Relaxed structures: R-3m MgAl2Se4(0001) on I-42d CuInS2(101)

8 cells of MgAl2Se4(0001) on 3 of CuInS2(101), with [10-10] along [11-1]; the film is strained by +1.0% and −2.8% in the plane and +0.8% along its normal. The learned potential PET-MAD placed the film on the substrate, for up to three pairs of terminations. DFT then relaxed up to 6 Å on each side of the interface, with the rest of the substrate held and the rest of the film rigid, and the same atoms of each slab alone.

The interface (32 Al, 30 Cu, 30 In, 16 Mg, 60 S and 64 Se atoms), relaxed in r2SCAN+rVV10:
232
Lattice="-2.7485 6.1944 0 -13.7427 -6.1944 0 0 0 64" pbc="T T F"
S -12.39 -0.529 7.392
S -6.893 -0.529 7.392
S -1.396 -0.528 7.392
S -14.881 -2.906 8.592
S -9.383 -2.906 8.592
S -6.635 3.288 8.592
In -13.353 1.217 8.676
In -7.856 1.217 8.676
In -2.358 1.217 8.676
In -10.977 -1.175 9.257
In -5.48 -1.175 9.257
In -2.731 5.019 9.257
S -12.477 -5.368 10.174
S -9.729 0.827 10.174
S -4.232 0.827 10.174
Cu -13.845 -3.522 10.532
Cu -8.348 -3.522 10.532
Cu -5.6 2.672 10.532
S -12.506 -1.733 11.176
S -7.009 -1.733 11.176
S -4.26 4.461 11.176
Cu -13.725 0.115 11.778
Cu -8.227 0.115 11.778
Cu -2.73 0.115 11.778
S -9.634 -4.272 12.288
S -6.885 1.922 12.288
S -1.388 1.922 12.288
In -10.994 -2.343 13.036
In -5.497 -2.343 13.036
In -2.749 3.852 13.036
S -14.957 -0.489 13.652
S -9.46 -0.489 13.652
S -3.963 -0.489 13.652
In -13.743 -4.83 14.267
In -10.994 1.364 14.267
In -5.497 1.364 14.267
S -12.368 -2.906 15.026
S -6.871 -2.906 15.026
S -4.123 3.289 15.026
Cu -13.743 -1.123 15.499
Cu -8.246 -1.123 15.499
Cu -2.748 -1.123 15.499
S -12.528 0.73 16.115
S -7.031 0.73 16.115
S -1.534 0.73 16.115
Cu -10.994 -3.611 16.73
Cu -8.246 2.584 16.73
Cu -2.749 2.584 16.73
S -15.117 -1.828 17.203
S -9.62 -1.828 17.203
S -4.123 -1.828 17.203
In -13.743 -6.098 17.962
In -10.994 0.097 17.962
In -5.497 0.096 17.962
S -12.209 -4.244 18.578
S -9.46 1.95 18.578
S -3.963 1.95 18.578
In -13.743 -2.391 19.194
In -8.246 -2.391 19.194
In -5.497 3.803 19.194
S -12.368 -0.467 19.953
S -6.871 -0.467 19.953
S -1.374 -0.467 19.953
Cu -10.994 -4.878 20.425
Cu -8.246 1.316 20.425
Cu -2.749 1.316 20.425
S -9.78 -3.025 21.041
S -7.031 3.17 21.041
S -1.534 3.17 21.041
Cu -10.994 -1.171 21.657
Cu -5.497 -1.171 21.657
Cu -2.749 5.023 21.657
S -15.117 0.611 22.13
S -9.62 0.611 22.13
S -4.123 0.611 22.13
In -13.743 -3.659 22.888
In -8.246 -3.659 22.888
In -5.497 2.536 22.888
S -12.209 -1.805 23.504
S -6.712 -1.805 23.504
S -3.963 4.389 23.504
In -13.743 0.048 24.12
In -8.246 0.048 24.12
In -2.749 0.048 24.12
S -9.62 -4.222 24.879
S -6.871 1.973 24.879
S -1.374 1.973 24.879
Cu -10.994 -2.439 25.352
Cu -5.497 -2.439 25.352
Cu -2.749 3.755 25.352
S -15.277 -0.586 25.967
S -9.78 -0.586 25.967
S -4.282 -0.586 25.967
Cu -13.728 -4.914 26.574
Cu -10.994 1.268 26.58
Cu -5.489 1.273 26.573
S -9.618 3.047 27.043
S -4.113 3.045 27.05
S -12.353 -3.143 27.06
In -8.262 -1.254 27.814
In -13.753 -1.247 27.815
In -5.5 4.946 27.803
S -12.262 0.664 28.401
S -6.773 0.656 28.377
S -1.28 0.67 28.376
In -11.086 -3.719 29.145
In -8.337 2.478 29.111
In -2.86 2.468 29.139
S -15.245 -1.694 29.788
S -9.732 -1.685 29.804
S -4.222 -1.703 29.782
Cu -13.462 -5.772 29.906
Cu -10.687 0.437 29.929
Cu -5.208 0.4 29.902
Cu -13.757 -2.962 30.667
Cu -8.231 -2.937 30.682
Cu -5.509 3.197 30.665
S -12.279 -4.411 31.153
S -9.488 1.817 31.15
S -4.028 1.754 31.158
Se -13.796 -1.119 34.043
Se -6.908 1.982 34.045
Se -14.152 -4.995 34.073
Se -10.672 -3.439 34.088
Se -7.272 -1.887 34.052
Se -3.825 -0.361 34.063
Se -10.365 0.395 34.099
Se -3.478 3.547 34.09
Al -12.885 -3.167 35.121
Al -15.977 -0.838 35.148
Al -6.013 -0.071 35.126
Al -12.547 0.692 35.147
Al -2.591 1.477 35.138
Al -9.105 2.246 35.113
Al -5.671 3.801 35.146
Al -9.441 -1.63 35.168
Se -12.942 -3.094 37.406
Se -9.501 -1.549 37.444
Se -16.029 -0.768 37.427
Se -6.072 0.003 37.409
Se -12.603 0.772 37.426
Se -2.639 1.548 37.421
Se -9.162 2.326 37.399
Se -5.728 3.87 37.427
Mg -14.185 -4.927 38.867
Mg -10.749 -3.379 38.867
Mg -7.314 -1.83 38.867
Mg -13.842 -1.056 38.867
Mg -3.878 -0.281 38.867
Mg -10.406 0.493 38.867
Mg -6.97 2.041 38.867
Mg -3.534 3.59 38.867
Se -11.991 -5.21 40.314
Se -8.555 -3.662 40.314
Se -15.083 -2.888 40.314
Se -5.119 -2.113 40.314
Se -11.647 -1.339 40.314
Se -1.684 -0.565 40.314
Se -8.212 0.21 40.314
Se -4.776 1.758 40.314
Al -12.02 -5.172 42.599
Al -8.585 -3.623 42.599
Al -15.113 -2.849 42.599
Al -5.149 -2.075 42.599
Al -11.677 -1.301 42.599
Al -1.713 -0.526 42.599
Al -8.241 0.248 42.599
Al -4.805 1.796 42.599
Se -14.209 -4.897 43.667
Se -10.773 -3.348 43.667
Se -7.337 -1.8 43.667
Se -13.865 -1.026 43.667
Se -3.902 -0.251 43.667
Se -10.429 0.523 43.667
Se -6.994 2.072 43.667
Se -3.558 3.62 43.667
Se -11.99 -5.219 47.032
Se -8.555 -3.67 47.032
Se -15.082 -2.896 47.032
Se -5.119 -2.122 47.032
Se -11.647 -1.347 47.032
Se -1.683 -0.573 47.032
Se -8.211 0.201 47.032
Se -4.775 1.75 47.032
Al -14.178 -4.942 48.099
Al -10.743 -3.394 48.099
Al -7.307 -1.845 48.099
Al -13.835 -1.071 48.099
Al -3.871 -0.296 48.099
Al -10.399 0.478 48.099
Al -6.963 2.027 48.099
Al -3.528 3.575 48.099
Se -14.203 -4.901 50.385
Se -10.767 -3.353 50.385
Se -7.332 -1.804 50.385
Se -13.859 -1.03 50.385
Se -3.896 -0.255 50.385
Se -10.424 0.519 50.385
Se -6.988 2.067 50.385
Se -3.552 3.616 50.385
Mg -12.009 -5.185 51.831
Mg -8.573 -3.637 51.831
Mg -15.101 -2.862 51.831
Mg -5.138 -2.088 51.831
Mg -11.666 -1.314 51.831
Mg -1.702 -0.539 51.831
Mg -8.23 0.235 51.831
Mg -4.794 1.783 51.831
Se -12.91 -3.141 53.276
Se -9.474 -1.593 53.276
Se -16.002 -0.819 53.276
Se -6.038 -0.044 53.276
Se -12.566 0.73 53.276
Se -2.603 1.504 53.276
Se -9.13 2.279 53.276
Se -5.695 3.827 53.276
Al -12.977 -3.05 55.557
Al -9.541 -1.501 55.557
Al -16.069 -0.727 55.557
Al -6.106 0.047 55.557
Al -12.633 0.821 55.557
Al -2.67 1.596 55.557
Al -9.198 2.37 55.557
Al -5.762 3.919 55.557
Se -12.072 -5.1 56.63
Se -8.637 -3.551 56.63
Se -15.164 -2.777 56.63
Se -5.201 -2.003 56.63
Se -11.729 -1.228 56.63
Se -1.765 -0.454 56.63
Se -8.293 0.32 56.63
Se -4.857 1.869 56.63

The strained slab of R-3m MgAl2Se4(0001) alone (32 Al, 16 Mg and 64 Se atoms), relaxed in r2SCAN+rVV10:
112
Lattice="-2.7485 6.1944 0 -13.7427 -6.1944 0 0 0 35.84" pbc="T T F"
Se -14.131 -5.01 6.641
Se -10.697 -3.461 6.64
Se -7.261 -1.914 6.641
Se -13.79 -1.138 6.64
Se -3.825 -0.364 6.64
Se -10.354 0.41 6.641
Se -6.917 1.958 6.641
Se -3.482 3.506 6.641
Al -12.885 -3.187 7.713
Al -9.449 -1.639 7.714
Al -15.977 -0.865 7.714
Al -6.013 -0.091 7.714
Al -12.542 0.684 7.713
Al -2.577 1.457 7.714
Al -9.105 2.232 7.713
Al -5.67 3.781 7.713
Se -12.953 -3.096 9.993
Se -9.517 -1.547 9.994
Se -16.045 -0.773 9.994
Se -6.082 0.001 9.993
Se -12.61 0.775 9.994
Se -2.646 1.55 9.994
Se -9.174 2.324 9.993
Se -5.738 3.872 9.994
Mg -14.197 -4.924 11.437
Mg -10.761 -3.375 11.437
Mg -7.325 -1.827 11.437
Mg -13.853 -1.052 11.437
Mg -3.89 -0.278 11.437
Mg -10.418 0.496 11.437
Mg -6.982 2.045 11.437
Mg -3.546 3.594 11.437
Se -12.002 -5.207 12.884
Se -8.567 -3.658 12.884
Se -15.095 -2.884 12.884
Se -5.131 -2.11 12.884
Se -11.659 -1.335 12.884
Se -1.695 -0.561 12.884
Se -8.223 0.213 12.884
Se -4.788 1.762 12.884
Al -12.032 -5.169 15.169
Al -8.596 -3.62 15.169
Al -15.124 -2.846 15.169
Al -5.161 -2.071 15.169
Al -11.688 -1.297 15.169
Al -1.725 -0.523 15.169
Al -8.253 0.251 15.169
Al -4.817 1.8 15.169
Se -14.22 -4.894 16.238
Se -10.784 -3.345 16.238
Se -7.349 -1.796 16.238
Se -13.877 -1.022 16.238
Se -3.913 -0.248 16.238
Se -10.441 0.527 16.238
Se -7.005 2.075 16.238
Se -3.57 3.624 16.238
Se -12.002 -5.215 19.602
Se -8.566 -3.667 19.602
Se -15.094 -2.892 19.602
Se -5.13 -2.118 19.602
Se -11.658 -1.344 19.602
Se -1.695 -0.57 19.602
Se -8.223 0.205 19.602
Se -4.787 1.753 19.602
Al -14.19 -4.939 20.67
Al -10.754 -3.39 20.67
Al -7.319 -1.841 20.67
Al -13.847 -1.067 20.67
Al -3.883 -0.293 20.67
Al -10.411 0.481 20.67
Al -6.975 2.03 20.67
Al -3.54 3.579 20.67
Se -14.215 -4.898 22.955
Se -10.779 -3.349 22.955
Se -7.343 -1.801 22.955
Se -13.871 -1.026 22.955
Se -3.908 -0.252 22.955
Se -10.435 0.522 22.955
Se -7 2.071 22.955
Se -3.564 3.619 22.955
Mg -12.021 -5.182 24.401
Mg -8.585 -3.633 24.401
Mg -15.113 -2.859 24.401
Mg -5.149 -2.085 24.401
Mg -11.677 -1.31 24.401
Mg -1.714 -0.536 24.401
Mg -8.242 0.238 24.401
Mg -4.806 1.787 24.401
Se -12.921 -3.138 25.846
Se -9.486 -1.589 25.846
Se -16.013 -0.815 25.846
Se -6.05 -0.041 25.846
Se -12.578 0.734 25.846
Se -2.614 1.508 25.846
Se -9.142 2.282 25.846
Se -5.706 3.831 25.846
Al -12.989 -3.047 28.127
Al -9.553 -1.498 28.127
Al -16.081 -0.724 28.127
Al -6.117 0.051 28.127
Al -12.645 0.825 28.127
Al -2.682 1.599 28.127
Al -9.209 2.373 28.127
Al -5.774 3.922 28.127
Se -12.084 -5.096 29.2
Se -8.648 -3.548 29.2
Se -15.176 -2.773 29.2
Se -5.213 -1.999 29.2
Se -11.74 -1.225 29.2
Se -1.777 -0.451 29.2
Se -8.305 0.324 29.2
Se -4.869 1.872 29.2

The interface (32 Al, 30 Cu, 30 In, 16 Mg, 60 S and 64 Se atoms), relaxed in r2SCAN+rVV10:
232
Lattice="-2.7485 6.1944 0 -13.7427 -6.1944 0 0 0 64" pbc="T T F"
S -12.278 -4.136 7.385
S -9.529 2.058 7.385
S -4.032 2.058 7.385
Cu -13.749 -5.532 8.021
Cu -11 0.662 8.021
Cu -5.503 0.662 8.021
Cu -13.433 -2.775 8.673
Cu -7.936 -2.775 8.673
Cu -5.187 3.42 8.673
S -12.501 -0.626 8.852
S -7.004 -0.626 8.852
S -1.507 -0.626 8.852
In -11.098 -4.754 9.433
In -8.35 1.441 9.433
In -2.853 1.441 9.433
S -15.016 -2.957 10.216
S -9.519 -2.957 10.216
S -6.77 3.237 10.216
In -10.993 -1.04 10.801
In -5.496 -1.04 10.801
In -2.747 5.154 10.801
S -12.349 -5.336 11.54
S -9.6 0.859 11.54
S -4.103 0.859 11.54
Cu -13.73 -3.565 12.023
Cu -8.233 -3.566 12.023
Cu -5.484 2.629 12.023
S -12.528 -1.709 12.634
S -7.031 -1.709 12.634
S -4.282 4.486 12.634
Cu -13.743 0.145 13.25
Cu -8.246 0.145 13.25
Cu -2.749 0.145 13.25
S -9.62 -4.267 13.723
S -6.871 1.927 13.723
S -1.374 1.927 13.723
In -10.994 -2.343 14.482
In -5.497 -2.343 14.482
In -2.749 3.852 14.482
S -14.957 -0.489 15.098
S -9.46 -0.489 15.098
S -3.963 -0.489 15.098
In -13.743 -4.83 15.713
In -10.994 1.364 15.713
In -5.497 1.364 15.713
S -12.368 -2.906 16.472
S -6.871 -2.906 16.472
S -4.123 3.289 16.472
Cu -13.743 -1.123 16.945
Cu -8.246 -1.123 16.945
Cu -2.748 -1.123 16.945
S -12.528 0.73 17.561
S -7.031 0.73 17.561
S -1.534 0.73 17.561
Cu -10.994 -3.611 18.177
Cu -8.246 2.584 18.177
Cu -2.749 2.584 18.177
S -15.117 -1.828 18.649
S -9.62 -1.828 18.649
S -4.123 -1.828 18.649
In -13.743 -6.098 19.408
In -10.994 0.097 19.408
In -5.497 0.096 19.408
S -12.209 -4.244 20.024
S -9.46 1.95 20.024
S -3.963 1.95 20.024
In -13.743 -2.391 20.64
In -8.246 -2.391 20.64
In -5.497 3.803 20.64
S -12.368 -0.467 21.398
S -6.871 -0.467 21.398
S -1.374 -0.467 21.398
Cu -10.994 -4.878 21.871
Cu -8.246 1.316 21.871
Cu -2.749 1.316 21.871
S -9.78 -3.025 22.487
S -7.031 3.17 22.487
S -1.534 3.17 22.487
Cu -10.994 -1.171 23.103
Cu -5.497 -1.171 23.103
Cu -2.749 5.023 23.103
S -15.117 0.611 23.576
S -9.62 0.611 23.576
S -4.123 0.611 23.576
In -13.743 -3.659 24.334
In -8.246 -3.659 24.334
In -5.497 2.536 24.334
S -12.209 -1.805 24.95
S -6.712 -1.805 24.95
S -3.963 4.389 24.95
In -13.743 0.048 25.566
In -8.246 0.048 25.566
In -2.749 0.048 25.566
S -9.633 -4.22 26.325
S -6.884 1.974 26.321
S -1.384 1.976 26.327
Cu -11.006 -2.424 26.828
Cu -5.506 -2.423 26.822
Cu -2.753 3.778 26.827
S -15.255 -0.571 27.423
S -9.762 -0.577 27.414
S -4.268 -0.578 27.413
Cu -13.83 -4.984 28.086
Cu -11.096 1.193 28.081
Cu -5.587 1.202 28.07
S -9.731 3.044 28.429
S -4.244 3.064 28.429
S -12.471 -3.132 28.454
In -13.715 -1.11 29.335
In -8.199 -1.118 29.305
In -2.741 -1.121 29.331
In -7.88 2.637 29.949
In -2.394 2.661 29.947
In -10.622 -3.511 29.991
S -12.128 0.621 30.037
S -6.608 0.597 30.02
S -1.146 0.603 30.019
S -15.155 -1.759 31.172
S -4.187 -1.76 31.17
S -9.644 -1.694 31.157
Se -13.908 -4.818 34.053
Se -10.483 -3.308 34.103
Se -7.021 -1.729 34.052
Se -13.536 -0.949 34.095
Se -3.588 -0.152 34.096
Se -10.126 0.608 34.059
Se -6.694 2.133 34.072
Se -3.268 3.687 34.078
Al -9.214 -1.452 35.116
Al -15.746 -0.671 35.127
Al -5.788 0.094 35.145
Al -8.878 2.42 35.145
Al -5.452 3.969 35.14
Al -12.666 -3.012 35.157
Al -12.299 0.859 35.168
Al -2.342 1.655 35.159
Se -12.712 -2.928 37.436
Se -9.274 -1.378 37.402
Se -15.802 -0.602 37.411
Se -5.838 0.17 37.428
Se -12.359 0.946 37.445
Se -2.397 1.725 37.437
Se -8.93 2.495 37.425
Se -5.497 4.041 37.423
Mg -13.952 -4.757 38.873
Mg -10.516 -3.208 38.873
Mg -7.08 -1.66 38.873
Mg -13.608 -0.886 38.873
Mg -3.644 -0.111 38.873
Mg -10.172 0.663 38.873
Mg -6.737 2.212 38.873
Mg -3.301 3.76 38.873
Se -11.757 -5.04 40.32
Se -8.321 -3.492 40.32
Se -14.849 -2.718 40.32
Se -4.886 -1.943 40.32
Se -11.414 -1.169 40.32
Se -1.45 -0.395 40.32
Se -7.978 0.38 40.32
Se -4.542 1.928 40.32
Al -11.787 -5.002 42.605
Al -8.351 -3.453 42.605
Al -14.879 -2.679 42.605
Al -4.915 -1.905 42.605
Al -11.443 -1.131 42.605
Al -1.48 -0.356 42.605
Al -8.008 0.418 42.605
Al -4.572 1.967 42.605
Se -13.975 -4.727 43.673
Se -10.539 -3.178 43.673
Se -7.104 -1.63 43.673
Se -13.631 -0.855 43.673
Se -3.668 -0.081 43.673
Se -10.196 0.693 43.673
Se -6.76 2.242 43.673
Se -3.324 3.79 43.673
Se -11.757 -5.049 47.038
Se -8.321 -3.5 47.038
Se -14.849 -2.726 47.038
Se -4.885 -1.952 47.038
Se -11.413 -1.177 47.038
Se -1.45 -0.403 47.038
Se -7.977 0.371 47.038
Se -4.542 1.92 47.038
Al -13.945 -4.772 48.106
Al -10.509 -3.223 48.106
Al -7.073 -1.675 48.106
Al -13.601 -0.901 48.106
Al -3.638 -0.126 48.106
Al -10.165 0.648 48.106
Al -6.73 2.197 48.106
Al -3.294 3.745 48.106
Se -13.969 -4.731 50.391
Se -10.534 -3.183 50.391
Se -7.098 -1.634 50.391
Se -13.626 -0.86 50.391
Se -3.662 -0.085 50.391
Se -10.19 0.689 50.391
Se -6.755 2.237 50.391
Se -3.319 3.786 50.391
Mg -11.776 -5.015 51.837
Mg -8.34 -3.466 51.837
Mg -14.868 -2.692 51.837
Mg -4.904 -1.918 51.837
Mg -11.432 -1.144 51.837
Mg -1.469 -0.369 51.837
Mg -7.996 0.405 51.837
Mg -4.561 1.953 51.837
Se -12.676 -2.971 53.282
Se -9.24 -1.423 53.282
Se -15.768 -0.648 53.282
Se -5.805 0.126 53.282
Se -12.333 0.9 53.282
Se -2.369 1.675 53.282
Se -8.897 2.449 53.282
Se -5.461 3.997 53.282
Al -12.743 -2.88 55.563
Al -9.308 -1.331 55.563
Al -15.835 -0.557 55.563
Al -5.872 0.217 55.563
Al -12.4 0.991 55.563
Al -2.436 1.766 55.563
Al -8.964 2.54 55.563
Al -5.528 4.089 55.563
Se -11.839 -4.93 56.636
Se -8.403 -3.381 56.636
Se -14.931 -2.607 56.636
Se -4.967 -1.833 56.636
Se -11.495 -1.058 56.636
Se -1.532 -0.284 56.636
Se -8.059 0.49 56.636
Se -4.624 2.039 56.636
